Relaxed structures from a DFT study of an O vacancy near the interface of amorphous HfO2 on amorphous InGa3Zn2O8

They can include metastable forms and reference structures, such as a clean host or a free molecule. Learned potentials proposed many of the starting structures, and made any amorphous part.

A periodic cell (Ga60Hf80In20O319Zn40, charge +2), relaxed in HSE06:
519
Lattice="11 11 0 -11 11 0 0 0 25.96" pbc="T T T"
O 8.155 12.356 0.01
Ga 0.808 4.786 0.135
Ga 0.846 15.886 0.129
O 5.708 8.779 0.337
O 0.632 1.3 0.42
O 0.647 12.278 0.365
Ga 1.72 20.269 0.45
Ga 1.696 9.321 0.478
O 0.616 18.807 0.527
O -6.76 10.975 0.647
O 4.093 10.993 0.648
O 4.429 5.676 0.69
O 4.324 16.745 0.745
O -0.992 16.788 0.794
O -0.788 5.764 0.877
O 0.312 8.085 0.876
O 3.209 8.298 0.86
O -7.63 8.44 0.916
Zn 4.642 12.862 0.948
Zn -6.295 12.854 1.025
In -1.31 2.449 1.119
In -1.284 13.282 1.096
O -3.274 9.764 1.217
O 7.754 9.834 1.311
O 1.746 5.451 1.633
O -3.921 5.804 1.625
Zn 7.114 7.893 1.568
Zn -4.016 7.89 1.702
Zn -3.683 11.604 1.677
Zn 7.238 11.744 1.662
O -3.836 16.884 1.698
In -1.216 9.598 1.753
Ga 4.604 9.557 1.835
In 9.807 9.896 1.765
O 1.522 16.39 1.804
O -10.029 10.234 1.892
O 1.026 10.291 1.906
Zn 5.586 15.569 1.918
Zn -5.391 15.651 2.021
Ga -6.535 9.746 2.06
Ga 1.386 12.206 2.117
Ga 0.397 6.675 2.226
Ga -9.645 12.271 2.15
O 3.104 12.933 2.248
O -7.91 12.997 2.249
O 5.993 13.625 2.161
O -5.053 13.722 2.212
Ga 0.163 17.973 2.18
O -2.089 7.614 2.349
O 0.487 2.991 2.418
O -1.673 11.627 2.381
O -2.254 14.57 2.426
In 3.246 17.698 2.391
O -1.553 18.889 2.363
O -2.268 3.678 2.536
Ga -2.234 5.56 2.506
In 3.365 6.741 2.479
O 9.295 11.833 2.466
O 0.32 13.716 2.548
Ga -2.174 16.397 2.481
Zn 2.579 3.827 2.72
O 5.184 7.884 2.844
O -5.816 8.059 2.821
O 5.841 10.925 2.905
O -5.183 11.01 2.926
O 1.553 18.818 3.115
O 1.588 7.704 3.185
Ga 0.648 15.345 3.212
O 3.396 9.898 3.312
O 4.153 4.925 3.397
O 4.235 15.946 3.38
O -0.514 16.701 3.436
O -0.538 5.724 3.523
O -7.649 10.175 3.469
Zn -3.615 13.77 3.462
Ga 1.537 9.519 3.635
Zn 4.091 11.662 3.569
Zn 7.332 13.86 3.575
Ga -9.471 9.643 3.672
Zn 3.273 14.213 3.664
Zn -6.962 12.047 3.782
Ga 0.115 4.047 3.915
O -0.757 9.449 3.912
O 1.134 11.574 4.007
O -9.907 11.667 3.999
O -2.888 17.029 4.191
O -0.788 20.667 4.228
O -2.966 5.975 4.287
Ga -4.213 10.633 4.449
In -0.95 11.502 4.391
In -2.022 18.916 4.429
In -1.968 7.81 4.476
Ga 6.742 10.58 4.464
In 10.007 11.831 4.471
O 1.832 4.313 4.554
O 1.823 15.201 4.589
Ga 5.41 7.728 4.679
Ga -5.578 7.961 4.668
O 7.047 8.804 4.675
O -3.916 8.861 4.728
O -2.978 12.016 4.697
O 3.488 18.105 4.831
O 3.446 6.933 4.912
O 7.951 11.972 4.931
O -0.818 2.944 5.049
O 3.667 12.802 5.047
O 6.359 14.593 5.055
Ga 3.393 5.087 5.175
O -4.063 14.428 5.201
Ga 4.203 16.428 5.153
O -7.511 12.872 5.408
Ga -3.788 5.08 5.585
O -9.326 9.43 5.58
O 1.605 9.385 5.567
Ga -3.652 16.151 5.575
O 5.921 6.296 5.735
O -5.219 6.353 5.704
O -5.153 11.406 5.83
In 1.919 11.627 5.936
O 5.869 11.175 5.981
In -9.203 11.909 6.041
Ga 2.725 8.074 6.159
Ga -8.169 8.18 6.194
Ga -3.868 12.874 6.239
Zn 4.949 13.698 6.195
Zn -0.172 20.347 6.282
O -1.212 7.657 6.382
O 4.605 8.595 6.353
O -6.307 8.714 6.378
O -0.292 11.344 6.435
Ga 1.911 14.902 6.395
O -1.259 18.776 6.386
O -0.256 0.291 6.517
O 3.757 15.35 6.512
Ga -0.543 3.266 6.828
Ga 7.47 12.062 6.788
O 3.819 4.678 6.926
Zn -0.355 9.339 6.85
Zn -6.828 13.754 6.941
Ga -6.08 10.437 7.072
O 1.648 13.246 7.08
Ga 4.85 10.236 7.151
O 1.03 2.451 7.317
O -3.095 5.08 7.284
O -2.817 16.214 7.26
O -0.463 4.994 7.383
Zn 5.535 7.104 7.402
O 3.147 10.797 7.415
O -2.406 13.155 7.388
Zn -5.31 7.217 7.475
O -7.84 10.909 7.451
O -1.931 2.225 7.594
Ga -1.836 6.466 7.623
O -2.259 10.121 7.631
O 6.3 13.301 7.552
O -5.017 13.474 7.595
O 2.084 7.377 7.723
O 0.824 15.547 7.672
Ga -2.126 17.873 7.702
O 8.335 10.688 7.777
O 2.183 18.591 7.795
Ga -1.421 11.71 7.956
Zn 0.964 5.855 8.234
O 7.283 7.716 8.209
Ga 9.971 11.517 8.248
O -3.561 7.48 8.296
Zn 0.892 17.22 8.384
O -4.952 10.367 8.489
O 0.529 9.643 8.632
In -3.336 14.625 8.638
In -3.289 3.526 8.721
O 5.814 10.428 8.661
O 0.415 20.954 8.695
Ga -3.362 9.285 8.824
Ga 4.121 4.756 8.892
Ga 7.418 9.456 8.907
Ga 2.228 10.323 8.936
Zn 1.481 13.906 8.859
O -6.348 6.563 8.974
O 4.525 6.698 8.976
Ga -8.729 10.321 8.959
O -7.373 13.937 9.017
Zn 1.637 2.666 9.05
Zn -5.242 12.288 9.097
O -0.857 17.817 9.09
O -0.782 6.84 9.194
Zn 5.418 12.558 9.186
O 3.767 13.931 9.15
Ga 2.81 7.41 9.496
O -4.997 15.687 9.548
Ga 2.976 18.42 9.539
Ga 4.199 15.65 9.603
O 2.354 5.476 9.656
O -7.472 9.182 9.73
O 3.452 9.168 9.693
O -1.208 11.995 9.841
O 1.841 11.795 9.89
O 6.122 15.576 9.923
O 2.478 16.634 9.864
Ga -0.226 8.645 9.995
O -8.993 11.793 9.987
O 8.954 9.286 10.123
O 9.907 11.97 10.069
O 7.16 12.994 10.083
O -3.812 13.109 10.095
Ga -0.234 19.908 10.095
O -1.97 9.247 10.217
In -4.575 6.666 10.271
In 6.273 6.663 10.265
O -2.101 4.142 10.44
O -2.137 15.157 10.413
O -4.5 8.839 10.485
O 6.428 8.854 10.525
Ga -1.45 16.865 10.619
O 1.26 18.887 10.585
Ga -1.413 5.857 10.679
O 1.319 7.784 10.656
Ga 4.857 9.915 10.73
O -6.114 11.668 10.651
O 4.721 11.726 10.745
O 1.191 14.202 10.73
O 1.046 3.144 10.78
Ga -6.04 9.861 10.786
Zn 0.337 11.433 10.976
Ga -2.679 11.976 10.993
Ga 8.316 11.955 11.048
In -7.579 12.992 11.094
In 3.137 12.989 11.082
O -2.85 17.865 11.114
Zn 0.545 0.6 11.185
O -2.786 6.84 11.274
Ga 1.822 4.769 11.456
Zn 7.151 14.511 11.534
O 3.688 15.123 11.538
Ga 1.848 15.85 11.517
O 3.571 4.013 11.607
Zn -3.755 14.514 11.553
O -0.023 5.343 11.736
Ga -2.987 8.826 11.728
Ga 7.962 8.81 11.696
O -0.069 16.333 11.695
O -5.892 6.739 11.915
O 5.05 6.687 11.931
O 0.156 9.645 11.873
O 0.124 20.702 11.887
In -0.729 14.192 12.012
In -0.786 3.189 12.057
O -3.303 10.725 12.182
O 7.777 10.681 12.246
Ga 1.153 8.072 12.526
O 4.581 9.444 12.456
O -6.34 9.48 12.511
O -2.611 13.134 12.479
O 8.299 13.145 12.512
Ga 1.11 19.08 12.5
Ga 4.694 5.053 12.553
Ga 4.791 16.116 12.594
O 0.036 12.348 12.714
O -8.166 11.998 12.841
O 2.09 17.374 12.83
O -0.02 1.378 12.868
O 2.132 6.345 12.863
O 2.854 12.045 12.931
O -4.781 15.13 12.972
O 6.275 15.178 13.059
Zn 5.692 8.079 13.227
O 1.362 3.797 13.315
Zn -5.25 8.084 13.269
O 7.597 8.199 13.349
O 1.369 14.803 13.259
O -3.358 8.304 13.415
O -0.418 18.433 13.406
O -0.37 7.445 13.456
Zn -0.532 10.489 13.451
Zn 10.365 10.501 13.475
Zn -7.578 10.28 13.62
Zn 3.451 10.298 13.63
O -1.252 4.209 13.856
Hf 0.266 5.555 13.896
O -1.237 15.167 13.861
Hf 0.229 16.554 13.877
O 2.125 19.653 14.04
Hf 1.636 2.018 14.064
O 2.134 8.649 14.08
Hf -3.568 11.787 14.079
Hf 7.428 11.845 14.129
Hf 1.561 13.003 14.066
O 4.301 5.225 14.396
O 4.259 16.238 14.389
Zn -2.092 18.444 14.515
Zn -2.027 7.524 14.566
Hf 3.183 6.923 14.722
O -2.014 10.715 14.691
O -5.244 13.012 14.702
O 5.739 13.064 14.745
Hf 3.172 17.95 14.711
O 8.934 10.722 14.774
O -6.076 7.917 15.008
O 4.922 7.937 14.994
O -10.45 10.809 15.043
Hf -5.24 14.998 15.037
O 0.583 10.877 15.07
Hf 5.73 15.046 15.087
O -4.83 10.609 15.285
O 6.119 10.646 15.273
O -2.539 13.134 15.338
O 1.653 16.677 15.346
O 1.663 5.687 15.397
O 8.5 13.173 15.358
O -7.692 10.604 15.523
O 3.324 10.59 15.542
O -7.898 13.467 15.47
O 2.989 13.455 15.507
O -0.922 5.98 15.644
O -3.644 16.02 15.618
O -0.928 16.945 15.625
O 0.485 2.212 15.728
O -3.694 5.096 15.663
O 0.345 13.297 15.697
Hf -1.876 4.139 15.839
Hf -1.822 15.053 15.863
O 7.922 7.932 16.099
Hf -9.426 9.491 16.141
Hf 1.588 9.47 16.137
Hf -1.045 11.879 16.094
Hf 9.996 11.902 16.106
Hf -6.359 11.973 16.117
Hf 4.584 12.023 16.114
O -3.029 7.913 16.174
Hf 6.136 8.892 16.425
Hf -4.824 8.851 16.453
O 2.705 7.688 16.606
O 2.68 18.669 16.595
O 0.004 19.122 16.637
O 0.001 8.142 16.724
O -5.563 14.978 17.041
Hf 1.867 3.01 17.125
O -0.057 4.099 17.06
Hf 0.672 6.218 17.103
O 5.382 14.947 17.064
O -0.044 15.135 17.114
Hf 0.709 17.235 17.051
Hf 1.797 14 17.156
O -0.944 10.419 17.505
O 10.181 10.396 17.454
O -5.517 7.189 17.588
O 5.476 7.181 17.554
O -5.001 12.215 17.611
O 5.903 12.197 17.625
Hf -1.862 19.572 17.601
O -2.571 4.239 17.755
Hf -4.165 5.603 17.845
Hf -1.866 8.495 17.767
O 7.509 9.764 17.847
O -2.545 15.343 17.801
Hf -4.202 16.613 17.77
O -1.459 1.78 17.913
O -6.069 9.731 17.904
O -3.526 9.663 17.936
O -8.809 10.063 17.894
O 2.157 10.086 17.884
O -7.447 12.882 17.853
O -1.472 12.917 17.858
O 3.46 12.883 17.896
O 2.169 4.84 18.005
O 4.948 9.679 17.962
O 2.18 15.844 17.994
Hf -7.326 8.096 18.431
Hf 3.662 8.059 18.442
O 1.131 1.794 18.516
O 1.011 12.739 18.532
O -2.771 17.934 18.592
O -2.769 6.817 18.692
Hf -5.689 13.825 18.795
Hf 5.242 13.821 18.815
Hf -0.939 3.592 18.91
O -0.263 5.726 18.918
O -0.238 16.798 18.866
O 1.631 7.487 18.983
Hf -0.962 14.715 18.957
O 1.641 18.536 18.983
Hf -4.579 10.929 19.216
Hf 6.361 10.909 19.213
Hf -0.93 11.494 19.22
Hf 10.022 11.321 19.277
Hf -8.301 11.512 19.271
Hf 2.634 11.484 19.309
O -4.892 15.76 19.436
O -0.881 19.551 19.448
O 6.071 15.726 19.466
O -0.892 8.373 19.561
O 3.814 6.415 19.654
O 3.806 17.444 19.663
O -4.052 13.119 19.809
O 6.868 13.068 19.819
Hf 1.75 5.593 19.915
Hf 1.764 16.641 19.898
O -6.34 11.931 19.967
O 4.585 11.91 19.994
O -7.738 9.406 20.099
O 3.218 9.408 20.086
O -10.198 10.808 20.14
O -2.616 10.813 20.106
O 0.732 10.767 20.145
O 8.29 10.78 20.142
Hf -1.547 17.678 20.207
O 0.732 3.854 20.312
O -2.131 4.454 20.315
O 0.741 14.895 20.289
O -1.083 1.996 20.427
O -6.793 14.411 20.422
O 4.149 14.422 20.433
Hf -1.563 6.448 20.452
Hf 0.918 8.754 20.509
O -1.18 13.146 20.465
O -2.03 15.684 20.515
Hf 0.987 19.806 20.512
O -4.855 9.721 20.892
O 6.111 9.663 20.889
Hf 4.705 5.28 21.148
O -8.588 12.564 21.111
O 2.314 12.58 21.137
Hf 4.686 16.308 21.178
O 0.328 17.813 21.233
O 0.377 6.733 21.272
O -2.945 7.644 21.337
Hf -3.394 14.284 21.296
Hf 7.517 14.261 21.288
Hf 0.597 2.212 21.488
Hf 0.533 13.308 21.544
O -2.832 18.602 21.46
O 2.644 5.543 21.727
O 2.601 16.597 21.726
Hf 4.314 9.044 21.843
Hf -2.886 9.605 21.768
Hf 8.068 9.603 21.81
O -0.765 20.553 21.833
Hf -6.621 9.04 21.859
O -0.707 9.411 21.927
O -4.432 4.897 22.01
O 5.197 7.149 21.976
O -5.751 7.161 22.006
Hf -6.772 12.99 21.997
Hf 4.167 12.979 21.99
O -4.348 15.948 21.99
O 2.242 8.388 22.11
O 2.241 19.445 22.139
O -1.928 5.678 22.547
O 4.229 10.936 22.518
O -6.721 10.957 22.52
O 6.162 13.125 22.535
O -4.755 13.173 22.511
O -2.351 2.703 22.878
Hf -3.825 6.679 22.947
O 4.157 14.941 22.878
O -6.744 14.965 22.904
Hf -3.998 17.738 22.949
Hf 1.593 6.717 23.042
O -2.327 13.865 22.962
O 0.485 3.39 23.096
O 0.479 14.459 23.143
Hf 1.561 17.758 23.053
O 0.423 0.899 23.202
O 0.383 11.938 23.222
O -3.934 8.739 23.388
O 6.947 8.736 23.427
O -2.332 10.709 23.439
O 8.63 10.613 23.526
Hf -0.308 10.107 23.727
O -2.135 17.086 23.723
Hf -0.325 21.113 23.705
Hf -1.333 4.22 23.77
O 0.163 19.142 23.82
O 0.353 8.145 23.978
O -6.815 8.904 23.995
O 4.161 8.858 23.981
O -7.847 12.68 23.999
O 3.169 12.661 24.032
Hf -1.325 15.261 24.016
O 3.054 6.292 24.393
Hf 7.035 13.154 24.429
O 3.042 17.337 24.365
O 0.254 5.717 24.46
O -5.291 5.936 24.495
O 5.814 6.048 24.534
Hf -7.077 10.839 24.546
Hf -3.963 13.204 24.453
O 0.308 16.739 24.493
Hf 3.938 10.803 24.561
Hf 1.251 2.091 24.667
O -4.937 11.289 24.684
Hf 1.285 13.127 24.668
Hf 4.081 15.468 24.745
Hf 4.08 4.434 24.804
O -2.682 6.797 24.762
O 6.083 11.234 24.761
O -2.99 3.929 24.949
O -9.132 10.279 24.901
O 1.841 10.255 24.881
Hf -3.523 9.874 25.06
Hf 7.524 9.754 25.164
O -2.997 14.907 25.166
Hf -0.861 7.285 25.33
Hf -6.466 7.439 25.347
Hf -1.013 18.321 25.273
O 2.286 3.759 25.449
Hf 4.485 7.429 25.369
O -1.41 9.379 25.406
O -5.636 13.962 25.396
O 5.376 14.002 25.396
O -0.363 3.407 25.49
O 2.288 14.813 25.46
O -1.241 20.535 25.525
O -0.325 14.431 25.584
O -2.998 18.63 25.612
Zn -3.781 5.465 25.727
Zn -3.644 16.614 25.754
O -4.847 8.408 25.905
O -2.861 12.251 25.92
